Relaxed structures: LaInO3/LaScO3 on SrSnO3(001)

Each layer is strained to the substrate's lattice, and an alloy is one ordered cell. In a superlattice, the layers' middles were held while the interfaces relaxed.

Bulk LaInO3, strained in its (001) plane, started from a⁻a⁻c⁺ tilts (LaInO3), relaxed in r2SCAN:
{"group": "Pnma", "cell": {"a": 5.723, "b": 8.442, "c": 5.723}, "sites": [["In", "4a", 0, 0, 0], ["La", "4c", 0.0458, 0.75, 0.486], ["O", "4c", 0.038, 0.25, 0.1088], ["O", "8d", 0.1999, 0.061, 0.6993]]}

Bulk LaInO3, strained in its (001) plane, started from a⁻a⁻c⁻ tilts (LaInO3), relaxed in r2SCAN:
{"group": "C2/c", "cell": {"a": 10.254, "b": 5.723, "c": 5.723, "beta": 123.92}, "sites": [["In", "4d", 0.25, 0.25, 0.5], ["La", "4e", 0, 0.2294, 0.75], ["O", "4e", 0, 0.3654, 0.25], ["O", "8f", 0.1794, 0.0001, 0.1794]]}

Bulk LaScO3, strained in its (001) plane, started from a⁻a⁻c⁻ tilts (LaScO3), relaxed in r2SCAN:
{"group": "C2/c", "cell": {"a": 9.939, "b": 5.723, "c": 5.723, "beta": 125.15}, "sites": [["La", "4e", 0, 0.2335, 0.25], ["O", "4e", 0, 0.3564, 0.75], ["O", "8f", 0.1896, 0.0001, 0.6896], ["Sc", "4c", 0.25, 0.25, 0]]}

A superlattice of the two layers (11 In, 24 La, 72 O and 13 Sc atoms), relaxed in r2SCAN:
120
Lattice="5.723 0 0 0 5.723 0 0 0 49.5714" pbc="T T T"
Sc 2.858 2.854 0.043
In 0.006 5.715 0.046
O 3.996 1.173 0.506
O 4.543 3.99 0.494
O 0.617 0.207 2.133
La 5.653 2.605 2.101
O 2.261 3.064 2.086
La 2.94 5.467 2.106
O 4 1.146 3.705
O 4.578 4.009 3.693
In 5.717 0.001 4.229
In 2.86 2.863 4.212
O 1.139 1.721 4.734
O 1.719 4.579 4.734
La 2.778 0.264 6.329
O 3.484 2.644 6.329
La 0.079 3.122 6.332
O 5.097 5.505 6.333
O 1.141 1.717 7.928
O 1.721 4.579 7.928
In 0 0 8.442
In 2.861 2.861 8.442
O 4.002 1.144 8.957
O 4.582 4.006 8.957
O 0.623 0.217 10.553
La 5.643 2.6 10.553
O 2.239 3.079 10.553
La 2.941 5.461 10.553
O 4.002 1.144 12.149
O 4.582 4.006 12.149
In 0 0 12.664
In 2.861 2.861 12.664
O 1.141 1.717 13.179
O 1.721 4.579 13.179
La 2.782 0.262 14.774
O 3.484 2.644 14.774
La 0.08 3.123 14.774
O 5.1 5.506 14.774
O 1.141 1.716 16.368
O 1.721 4.578 16.369
In 2.862 2.861 16.885
In 0 5.722 16.885
O 4.002 1.143 17.402
O 4.582 4.005 17.402
O 0.624 0.216 18.995
La 5.642 2.597 18.998
O 2.238 3.077 18.995
La 2.942 5.458 18.998
O 4.001 1.137 20.597
O 4.586 3.998 20.598
In 2.858 2.856 21.105
In 0.004 5.718 21.105
O 1.141 1.714 21.623
O 1.723 4.576 21.622
La 2.793 0.246 23.219
O 3.452 2.67 23.218
La 0.069 3.107 23.219
O 5.134 5.532 23.218
O 1.18 1.693 24.82
O 1.683 4.555 24.82
Sc 5.718 0.006 25.243
Sc 2.867 2.868 25.243
O 4.044 1.18 25.676
O 4.543 4.042 25.675
O 0.559 0.175 27.27
La 5.669 2.637 27.273
O 2.303 3.037 27.269
La 2.916 5.499 27.273
O 4.04 1.174 28.877
O 4.544 4.036 28.877
Sc 0 0.002 29.298
Sc 2.862 2.863 29.298
O 1.179 1.691 29.721
O 1.683 4.552 29.72
La 2.807 0.229 31.326
O 3.421 2.69 31.326
La 0.055 3.09 31.326
O 5.163 5.551 31.326
O 1.178 1.69 32.93
O 1.683 4.551 32.93
Sc 0 0 33.353
Sc 2.861 2.861 33.353
O 4.04 1.172 33.776
O 4.545 4.033 33.776
O 0.559 0.172 35.38
La 5.668 2.634 35.38
O 2.302 3.033 35.38
La 2.917 5.496 35.38
O 4.04 1.172 36.985
O 4.545 4.033 36.985
Sc 0 0 37.408
Sc 2.861 2.861 37.408
O 1.178 1.69 37.83
O 1.683 4.551 37.83
La 2.806 0.227 39.435
O 3.421 2.69 39.435
La 0.055 3.089 39.435
O 5.164 5.551 39.435
O 1.18 1.689 41.038
O 1.683 4.549 41.04
Sc 0.001 0 41.462
Sc 2.862 2.861 41.464
O 4.041 1.173 41.885
O 4.544 4.035 41.886
O 0.563 0.173 43.49
La 5.669 2.635 43.49
O 2.303 3.032 43.494
La 2.919 5.494 43.49
O 4.045 1.177 45.089
O 4.543 4.036 45.091
Sc 0.001 0.001 45.514
Sc 2.867 2.862 45.525
O 1.183 1.687 45.949
O 1.685 4.549 45.94
La 2.801 0.233 47.544
La 0.061 3.094 47.55
O 5.144 5.536 47.526
O 3.432 2.676 47.567
O 1.73 4.541 49.142
O 1.181 1.723 49.157
